Relaxed structures from a DFT study of a free-standing (100) film of 6 cation layers cut from polar orthorhombic (Pca21) Hf0.5Zr0.5O2; polar axis c, Hf and Zr in alternate planes, 1×2 cell, bare, doped with 1 Sr for Hf and 1 O vacancy per 51 Å² cell

They can include metastable forms, forms that only their symmetry keeps from distorting, and reference structures, such as a clean host or a free molecule. Many lattices were held, and may come from another functional. Learned potentials proposed many of the starting structures, and made any amorphous part.

A film (11 Hf, 47 O, 1 Sr and 12 Zr atoms), relaxed in r2SCAN+rVV10:
71
Lattice="5.0387 0 0 0 10.1229 0 0 0 29.3" pbc="T T F"
O 2.471 2.371 7.019
O 2.48 7.452 7.039
O 5.014 0.029 7.192
O 5.021 5.102 7.18
Zr 1.274 3.687 7.914
Zr 1.273 8.752 7.934
Hf 3.713 1.211 8.141
Hf 3.724 6.273 8.145
O 4.816 2.755 8.797
O 4.829 7.811 8.829
O 2.407 4.944 9.046
O 2.399 10.009 9.078
O 2.408 2.407 9.617
O 2.42 7.468 9.645
O 4.793 0.307 9.919
O 4.799 5.363 9.904
Zr 3.721 3.688 10.543
Zr 3.725 8.754 10.563
Hf 1.329 1.163 10.844
Hf 1.311 6.23 10.848
O 0.309 2.874 11.428
O 0.296 7.938 11.467
O 2.657 4.959 11.812
O 2.671 10.019 11.851
O 2.693 2.412 12.188
O 2.673 7.48 12.237
O 0.295 0.378 12.597
O 0.275 5.432 12.575
Zr 1.332 3.676 13.173
Zr 1.327 8.738 13.213
Hf 3.691 1.144 13.499
Hf 3.703 6.216 13.509
O 4.706 2.9 14.063
O 4.737 7.95 14.119
O 2.375 4.946 14.477
O 2.356 10.003 14.53
O 2.313 2.406 14.772
O 2.368 7.456 14.885
O 4.728 0.359 15.246
O 4.763 5.46 15.224
Zr 3.688 3.704 15.778
Zr 3.74 8.705 15.89
Hf 1.359 1.096 16.094
Hf 1.293 6.268 16.215
O 0.223 2.772 16.733
O 0.34 7.997 16.834
O 2.638 4.97 17.111
O 2.725 10.032 17.152
O 2.686 2.428 17.301
O 2.724 7.502 17.606
O 0.194 5.294 17.815
O 0.435 0.418 17.943
Zr 1.289 3.576 18.391
Hf 3.752 1.278 18.62
Zr 1.496 8.939 18.716
Hf 3.673 6.121 18.764
O 4.824 2.755 19.529
O 0.106 7.504 19.485
O 2.235 4.954 19.625
O 3.11 9.85 19.701
O 2.323 2.359 19.848
O 2.638 7.362 20.374
O 0.64 9.805 20.54
O 4.607 5.22 20.566
Zr 4.263 8.531 20.98
Zr 3.452 3.602 21.059
Hf 1.243 6.058 21.211
Sr 1.156 1.576 21.845
O 3.878 2.123 22.23
O 1.969 4.497 22.182
O 0.244 7.438 22.281

A film (11 Hf, 47 O, 1 Sr and 12 Zr atoms), relaxed in r2SCAN+rVV10:
71
Lattice="5.0387 0 0 0 10.1229 0 0 0 29.2" pbc="T T F"
O 2.412 2.346 7
O 2.418 7.414 6.986
O 4.957 5.064 7.138
O 4.954 -0.001 7.158
Zr 1.21 3.659 7.887
Zr 1.216 8.716 7.892
Hf 3.656 1.177 8.113
Hf 3.66 6.241 8.097
O 4.762 2.719 8.775
O 4.763 7.778 8.781
O 2.341 4.919 9.018
O 2.337 9.978 9.035
O 2.354 2.377 9.607
O 2.348 7.443 9.583
O 4.731 0.272 9.882
O 4.739 5.326 9.856
Zr 3.667 3.661 10.517
Zr 3.657 8.719 10.52
Hf 1.254 1.134 10.818
Hf 1.26 6.192 10.794
O 0.235 2.837 11.412
O 0.233 7.893 11.42
O 2.601 4.928 11.781
O 2.594 9.986 11.808
O 2.608 2.381 12.198
O 2.627 7.45 12.153
O 0.215 5.391 12.517
O 0.207 0.33 12.553
Zr 1.26 8.702 13.147
Zr 1.256 3.643 13.164
Hf 3.632 6.168 13.444
Hf 3.622 1.112 13.483
O 4.672 2.83 14.055
O 4.664 7.908 14.094
O 2.292 4.916 14.434
O 2.281 9.975 14.496
O 2.251 7.444 14.725
O 2.302 2.351 14.844
O 4.684 5.351 15.134
O 4.684 0.34 15.206
Zr 3.699 3.591 15.827
Zr 3.6 8.734 15.77
Hf 1.278 6.124 16.023
Hf 1.245 1.13 16.188
O 0.302 2.843 16.757
O 5.017 7.687 16.881
O 2.682 4.962 16.981
O 2.466 7.493 17.236
O 2.585 9.992 17.177
O 2.697 2.393 17.534
O 0.106 0.171 17.8
O 0.341 5.277 17.759
Hf 3.833 6.45 18.355
Zr 1.451 3.78 18.541
Zr 1.294 8.712 18.521
Hf 3.588 1.009 18.835
O 5.028 2.467 19.43
O 2.944 4.98 19.454
O 0.199 7.357 19.586
O 2.753 7.609 19.743
O 2.049 0.039 19.761
O 2.537 2.54 20.256
O 0.573 4.729 20.44
O 4.531 0.124 20.519
Zr 0.895 1.437 20.925
Hf 1.663 6.367 20.914
Zr 3.921 3.926 21.107
Sr 3.991 8.293 21.801
O 3.204 5.544 22.002
O 4.922 2.548 22.214
O 1.238 7.717 22.211

A film (11 Hf, 47 O, 1 Sr and 12 Zr atoms), relaxed in r2SCAN+rVV10:
71
Lattice="5.0387 0 0 0 10.1229 0 0 0 29.2" pbc="T T F"
O 2.501 2.409 7.017
O 2.499 7.459 6.992
O 0.006 0.062 7.166
O 0.003 5.114 7.165
Zr 1.297 3.712 7.913
Zr 1.305 8.77 7.895
Hf 3.745 1.233 8.126
Hf 3.741 6.296 8.114
O 4.846 2.776 8.799
O 4.843 7.839 8.772
O 2.425 10.032 9.037
O 2.422 4.975 9.053
O 2.436 2.433 9.623
O 2.435 7.496 9.586
O 4.815 0.331 9.891
O 4.817 5.39 9.888
Zr 3.749 3.715 10.536
Zr 3.746 8.771 10.523
Hf 1.337 1.188 10.832
Hf 1.357 6.244 10.81
O 0.319 2.898 11.435
O 0.335 7.956 11.397
O 2.698 4.975 11.824
O 2.682 10.039 11.808
O 2.685 2.433 12.218
O 2.711 7.493 12.152
O 0.296 0.393 12.561
O 0.324 5.457 12.553
Zr 1.334 3.69 13.185
Zr 1.352 8.754 13.151
Hf 3.707 1.157 13.494
Hf 3.719 6.221 13.454
O 4.724 7.982 14.017
O 4.732 2.905 14.074
O 2.38 4.957 14.501
O 2.365 10.023 14.489
O 2.363 7.479 14.734
O 2.363 2.412 14.865
O 4.75 0.413 15.21
O 4.758 5.432 15.177
Zr 3.739 3.672 15.833
Zr 3.722 8.743 15.777
Hf 1.396 6.183 16.046
Hf 1.314 1.166 16.183
O 0.365 7.929 16.607
O 0.319 2.918 16.772
O 2.654 9.996 17.11
O 2.702 4.938 17.163
O 2.787 7.426 17.335
O 2.68 2.412 17.589
O 0.211 0.235 17.805
O 0.338 5.5 17.757
Zr 1.309 8.596 18.359
Zr 1.341 3.879 18.534
Hf 3.647 1.015 18.728
Hf 3.733 6.196 18.796
O 0.045 2.469 19.421
O 4.769 7.841 19.454
O 2.207 9.984 19.624
O 2.701 4.758 19.818
O 2.284 7.408 19.874
O 0.117 5.007 20.192
O 2.624 2.223 20.359
O 4.584 0.177 20.574
Zr 4.133 3.458 20.883
Zr 3.436 8.665 21.057
Hf 1.224 0.999 21.203
Sr 1.141 6.476 21.748
O 0.301 2.555 22.173
O 3.893 7.158 22.181
O 2.011 9.63 22.208

A film (11 Hf, 47 O, 1 Sr and 12 Zr atoms), relaxed in r2SCAN+rVV10:
71
Lattice="5.0387 0 0 0 10.1229 0 0 0 29.6" pbc="T T F"
O 4.828 0.947 6.99
O 4.83 6.016 6.982
O 2.307 3.269 7.206
O 2.313 8.34 7.204
Zr 1.075 4.772 7.862
Zr 1.076 9.832 7.871
Hf 3.625 2.101 8.145
Hf 3.627 7.165 8.141
O 4.864 3.555 8.727
O 4.87 8.611 8.743
O 2.511 5.64 9.049
O 2.509 0.577 9.064
O 0.008 0.93 9.617
O 0.01 5.995 9.607
O 2.709 2.954 9.958
O 2.701 8.022 9.951
Zr 3.938 4.51 10.512
Zr 3.937 9.569 10.521
Hf 1.43 1.72 10.881
Hf 1.427 6.787 10.875
O 0.201 3.261 11.387
O 0.183 8.31 11.413
O 2.493 0.186 11.849
O 2.492 5.254 11.828
O 4.993 0.6 12.245
O 4.993 5.667 12.235
O 2.287 2.57 12.663
O 2.298 7.644 12.651
Zr 1.034 4.127 13.178
Zr 1.03 9.182 13.195
Hf 3.546 1.301 13.58
Hf 3.556 6.381 13.568
O 4.779 2.858 14.053
O 4.803 7.909 14.108
O 2.492 4.851 14.52
O 2.478 9.9 14.563
O 5.017 0.198 14.896
O 5.036 5.275 14.895
O 2.681 2.167 15.349
O 2.672 7.247 15.321
Zr 3.937 3.727 15.832
Zr 3.945 8.77 15.888
Hf 1.425 0.881 16.251
Hf 1.45 5.965 16.256
O 0.155 2.416 16.745
O 0.148 7.463 16.838
O 2.539 4.468 17.163
O 2.472 9.496 17.235
O 4.954 9.938 17.55
O 0.006 4.818 17.561
O 2.411 6.893 17.97
O 2.246 1.732 18.06
Zr 0.925 3.184 18.525
Zr 1.069 8.427 18.547
Hf 3.65 5.64 18.837
Hf 3.543 0.456 19.034
O 4.685 2.063 19.572
O 0.158 6.853 19.571
O 2.34 4.206 19.675
O 2.549 9.006 19.888
O 0.016 9.474 20.109
O 4.852 4.425 20.358
O 2.915 6.437 20.695
O 2.548 1.435 20.801
Zr 3.351 3.162 21.068
Zr 4.03 8.069 21.22
Hf 1.224 5.613 21.251
Sr 1.396 9.952 22.139
O 0.551 7.161 22.237
O 2.141 4.143 22.312
O 3.617 9.299 22.618

A film (11 Hf, 47 O, 1 Sr and 12 Zr atoms), relaxed in r2SCAN+rVV10:
71
Lattice="5.0387 0 0 0 10.1229 0 0 0 29.5" pbc="T T F"
O 2.409 2.329 7.008
O 2.415 7.395 7.019
O 4.955 5.045 7.172
O 4.952 10.104 7.169
Zr 1.209 3.636 7.911
Zr 1.211 8.702 7.912
Hf 3.653 1.16 8.122
Hf 3.657 6.221 8.13
O 4.751 2.703 8.795
O 4.766 7.759 8.802
O 2.339 4.897 9.046
O 2.338 9.961 9.047
O 2.337 2.363 9.605
O 2.357 7.419 9.624
O 4.732 0.252 9.89
O 4.734 5.311 9.894
Zr 3.647 3.641 10.535
Zr 3.668 8.701 10.541
Hf 1.258 1.112 10.823
Hf 1.251 6.18 10.831
O 0.219 2.809 11.436
O 0.249 7.893 11.434
O 2.587 4.907 11.818
O 2.6 9.968 11.807
O 2.611 2.367 12.173
O 2.627 7.425 12.216
O 0.219 0.318 12.567
O 0.2 5.378 12.555
Zr 1.236 3.627 13.166
Zr 1.278 8.688 13.181
Hf 3.636 1.116 13.47
Hf 3.627 6.142 13.506
O 4.638 2.847 14.104
O 4.688 7.872 14.081
O 2.268 4.906 14.495
O 2.305 9.968 14.464
O 2.22 2.375 14.734
O 2.298 7.41 14.85
O 4.676 0.279 15.212
O 4.695 5.398 15.226
Zr 3.526 3.683 15.831
Zr 3.703 8.626 15.797
Hf 1.281 1.099 16.042
Hf 1.247 6.187 16.22
O 4.9 2.53 16.846
O 0.321 8.012 16.832
O 2.689 9.995 17.004
O 2.66 5.023 17.147
O 2.419 2.419 17.25
O 2.717 7.519 17.569
O 0.183 5.43 17.825
O 0.524 0.414 17.999
Hf 3.749 1.239 18.159
Zr 1.443 8.803 18.631
Zr 3.691 6.17 18.771
Sr 0.986 3.491 18.871
O 3.051 9.952 19.512
O 0.092 7.548 19.584
O 3.578 2.334 19.895
O 2.394 5.017 19.9
O 2.607 7.581 20.327
O 4.845 5.032 20.611
O 0.659 9.931 20.574
Hf 2.189 0.977 21.024
Hf 1.218 6.356 21.226
Zr 4.169 8.735 21.196
Zr 3.254 4.035 21.421
O 1.635 2.781 21.594
O 3.229 0.014 22.296
O 0.114 7.528 22.347
O 2.409 5.401 22.492

A film (11 Hf, 47 O, 1 Sr and 12 Zr atoms), relaxed in r2SCAN+rVV10:
71
Lattice="5.0387 0 0 0 10.1229 0 0 0 29.4" pbc="T T F"
O 4.945 0.265 7.01
O 2.412 7.609 7.078
O 4.946 5.174 7.152
O 2.597 2.722 7.454
Zr 1.148 9.04 7.848
Zr 1.194 4.025 8.129
Hf 3.658 6.447 8.107
Hf 3.823 1.369 8.261
O 4.951 7.784 8.721
O 2.403 0.086 8.919
O 0.219 2.59 9.145
O 2.658 4.964 9.237
O 4.973 0.043 9.568
O 2.628 7.451 9.736
O 0.165 5.163 9.767
O 3.006 2.211 10.405
Zr 3.949 8.745 10.636
Hf 1.283 1.058 10.682
Zr 4.142 3.824 10.849
Hf 1.59 6.134 10.9
O 0.333 7.632 11.412
O 2.547 9.871 11.628
O 0.584 2.663 11.817
O 2.659 4.692 12.026
O 0.169 10.081 12.11
O 2.692 7.331 12.317
O 0.133 5.287 12.388
Zr 1.333 8.711 13.142
Sr 3.625 1.198 13.276
Zr 1.1 3.88 13.589
Hf 3.744 6.19 13.65
O 4.371 3.223 14.062
O 4.786 7.903 14.095
O 2.121 9.925 14.584
O 2.385 5.037 14.689
O 2.067 2.478 14.862
O 2.46 7.433 14.957
O 4.926 5.341 15.184
O 4.652 0.385 15.268
Zr 3.597 3.606 15.93
Zr 3.699 8.823 15.864
Hf 1.265 1.057 16.155
Hf 1.369 6.247 16.273
O 0.207 2.834 16.761
O 0.244 7.924 16.782
O 2.68 4.939 17.233
O 2.624 9.977 17.211
O 2.584 2.356 17.545
O 2.584 7.427 17.682
O 0.207 0.297 17.892
O 0.232 5.366 17.904
Zr 1.221 3.643 18.541
Zr 1.222 8.727 18.582
Hf 3.637 1.083 18.821
Hf 3.658 6.135 18.879
O 4.723 2.73 19.448
O 4.776 7.751 19.507
O 2.315 4.881 19.793
O 2.358 9.942 19.791
O 2.362 2.316 20.324
O 2.413 7.367 20.419
O 4.8 0.104 20.511
O 4.762 5.176 20.561
Zr 3.677 3.631 21.295
Zr 3.712 8.7 21.321
Hf 1.256 1.034 21.405
Hf 1.249 6.091 21.432
O 5.02 2.43 22.171
O 0.006 7.509 22.219
O 2.42 4.816 22.39
O 2.452 9.923 22.383

A film (11 Hf, 47 O, 1 Sr and 12 Zr atoms), relaxed in r2SCAN+rVV10:
71
Lattice="5.0387 0 0 0 10.1229 0 0 0 29.5" pbc="T T F"
O 2.832 2.148 7.022
O 2.765 7.199 7.125
O 0.212 4.841 7.269
O 0.134 9.8 7.369
Zr 1.584 3.445 7.896
Zr 1.495 8.436 8.035
Hf 3.949 0.984 8.246
Hf 3.989 6.036 8.252
O 0.301 2.313 8.909
O 2.651 4.724 9.005
O 0.06 7.523 9.093
O 2.499 9.849 9.072
O 2.765 2.285 9.586
O 2.576 7.284 9.731
O 5.001 5.108 10.022
O 4.736 0.204 10.251
Hf 1.349 1.34 10.673
Zr 3.598 8.711 10.742
Zr 3.677 3.708 10.754
Hf 1.2 6.361 10.984
O 0.055 2.59 11.655
O 0.233 8.018 11.654
O 2.215 9.962 11.835
O 2.63 5.048 11.904
O 2.414 2.534 12.076
O 2.672 7.488 12.35
O 0.261 5.522 12.684
Zr 1.297 3.75 13.341
Sr 3.769 1.184 13.415
Zr 1.395 8.637 13.469
Hf 3.689 6.215 13.694
O 4.606 3.312 14.172
O 4.629 8.101 14.159
O 2.264 5.034 14.651
O 2.148 10.002 14.708
O 2.201 2.505 14.94
O 2.33 7.479 14.976
O 4.702 0.407 15.449
O 4.642 5.635 15.432
Zr 3.631 3.711 15.957
Zr 3.685 8.843 16.007
Hf 1.305 1.176 16.281
Hf 1.29 6.253 16.35
O 0.236 2.941 16.849
O 0.281 8.019 16.865
O 2.639 4.987 17.293
O 2.651 10.059 17.319
O 2.612 2.433 17.649
O 2.61 7.498 17.684
O 0.255 0.404 18.039
O 0.237 5.453 18.024
Zr 1.248 3.708 18.631
Zr 1.253 8.799 18.669
Hf 3.661 1.173 18.929
Hf 3.65 6.225 18.943
O 4.728 2.833 19.55
O 4.745 7.872 19.557
O 2.317 4.978 19.872
O 2.358 10.04 19.89
O 2.364 2.416 20.42
O 2.38 7.476 20.445
O 4.788 0.212 20.64
O 4.748 5.292 20.651
Zr 3.682 3.736 21.384
Zr 3.695 8.801 21.395
Hf 1.256 1.136 21.508
Hf 1.245 6.194 21.501
O 5.025 2.543 22.269
O 0 7.612 22.281
O 2.418 4.931 22.468
O 2.441 10.008 22.478

A film (11 Hf, 47 O, 1 Sr and 12 Zr atoms), relaxed in r2SCAN+rVV10:
71
Lattice="5.0387 0 0 0 10.1229 0 0 0 29.4" pbc="T T F"
O 2.75 2.254 6.995
O 0.163 4.991 7.237
O 2.694 7.356 7.152
O 0.031 9.895 7.381
Zr 1.515 3.567 7.868
Zr 1.404 8.561 8.068
Hf 3.855 1.103 8.237
Hf 3.939 6.167 8.236
O 0.233 2.411 8.86
O 2.619 4.84 8.945
O 5.006 7.661 9.15
O 2.382 9.996 9.102
O 2.691 2.43 9.55
O 2.473 7.408 9.766
O 4.959 5.234 9.969
O 4.623 0.335 10.281
Hf 1.289 1.439 10.632
Zr 3.621 3.854 10.711
Zr 3.483 8.833 10.782
Hf 1.074 6.519 11.013
O 0.028 2.737 11.586
O 0.088 8.143 11.74
O 2.532 5.17 11.852
O 2.079 10.075 11.855
O 2.397 2.625 12.028
O 2.537 7.612 12.41
O 0.122 5.499 12.608
Sr 3.786 1.245 13.29
Zr 1.246 3.798 13.269
Hf 3.594 6.248 13.645
Zr 1.296 8.784 13.601
O 4.64 3.246 14.166
O 4.66 7.897 14.233
O 2.205 5.055 14.602
O 2.453 10.012 14.688
O 2.226 2.511 14.888
O 2.289 7.518 15.007
O 0.006 0.127 15.064
O 4.596 5.554 15.378
Zr 3.647 3.703 15.917
Zr 3.728 8.802 15.955
Hf 1.373 1.141 16.178
Hf 1.245 6.205 16.288
O 0.2 2.798 16.792
O 0.255 7.916 16.882
O 2.587 4.948 17.238
O 2.68 10.039 17.241
O 2.612 2.395 17.596
O 2.603 7.462 17.671
O 0.215 0.291 17.84
O 0.177 5.33 17.939
Zr 1.248 3.652 18.568
Zr 1.24 8.752 18.618
Hf 3.687 1.117 18.834
Hf 3.639 6.168 18.888
O 4.764 2.735 19.503
O 4.801 7.749 19.538
O 2.308 4.922 19.812
O 2.394 9.989 19.798
O 2.382 2.36 20.352
O 2.415 7.415 20.422
O 4.852 0.103 20.492
O 4.753 5.207 20.598
Zr 3.688 3.663 21.333
Zr 3.728 8.735 21.331
Hf 1.271 1.073 21.416
Hf 1.246 6.133 21.441
O 5.018 2.439 22.205
O 0.015 7.552 22.244
O 2.412 4.856 22.405
O 2.476 9.966 22.389

A film (11 Hf, 47 O, 1 Sr and 12 Zr atoms), relaxed in r2SCAN+rVV10:
71
Lattice="5.0387 0 0 0 10.1229 0 0 0 29.4" pbc="T T F"
O 4.943 0.075 7.044
O 4.936 5.288 7.006
O 2.415 7.623 7.085
O 2.723 2.83 7.175
Zr 1.231 4.051 7.865
Zr 1.182 8.972 7.954
Hf 3.827 1.422 8.099
Hf 3.69 6.435 8.089
O 0.406 2.475 8.667
O 2.439 0.122 8.949
O 4.935 7.768 8.908
O 2.418 5.145 9.087
O 4.934 5.257 9.609
O 4.941 0.195 9.671
O 2.493 7.66 9.705
O 3.046 2.431 9.924
Hf 1.294 1.433 10.461
Zr 3.705 8.978 10.578
Hf 1.185 6.395 10.68
Zr 3.838 4.036 10.851
O 0.662 3.137 11.156
O 0.298 8.149 11.436
O 2.659 0.34 11.756
O 2.521 5.359 11.814
O 5.008 5.632 12.231
O 0.266 0.656 12.351
O 2.724 7.938 12.367
O 3.635 3.094 12.782
Zr 1.208 9.059 13.116
Hf 3.656 1.234 13.369
Sr 1.163 3.8 13.355
Zr 3.621 6.404 13.455
O 4.849 8.018 14.122
O 2.382 0.012 14.48
O 2.48 5.182 14.696
O 4.889 0.481 14.923
O 4.922 5.319 15.002
O 2.685 2.409 15.072
O 2.448 7.627 15.104
Zr 3.839 8.974 15.777
Zr 3.693 3.995 15.976
Hf 1.416 1.161 16.118
Hf 1.32 6.278 16.132
O 0.239 2.804 16.478
O 0.022 7.749 16.784
O 2.499 9.844 17.145
O 2.362 4.839 17.235
O 5.021 0.136 17.586
O 4.871 5.09 17.668
O 2.373 2.189 17.772
O 2.272 7.221 17.875
Zr 0.996 3.575 18.476
Zr 0.961 8.654 18.515
Hf 3.501 0.842 18.808
Hf 3.461 5.949 18.898
O 4.709 2.397 19.371
O 4.73 7.438 19.489
O 2.267 4.531 19.787
O 2.325 9.577 19.754
O 4.839 9.872 20.328
O 4.788 4.823 20.424
O 2.455 1.897 20.478
O 2.48 6.948 20.61
Zr 3.704 3.282 21.271
Zr 3.747 8.352 21.304
Hf 1.263 0.644 21.398
Hf 1.235 5.694 21.468
O 0 2.06 22.133
O 0.02 7.152 22.219
O 2.443 4.424 22.394
O 2.486 9.553 22.37
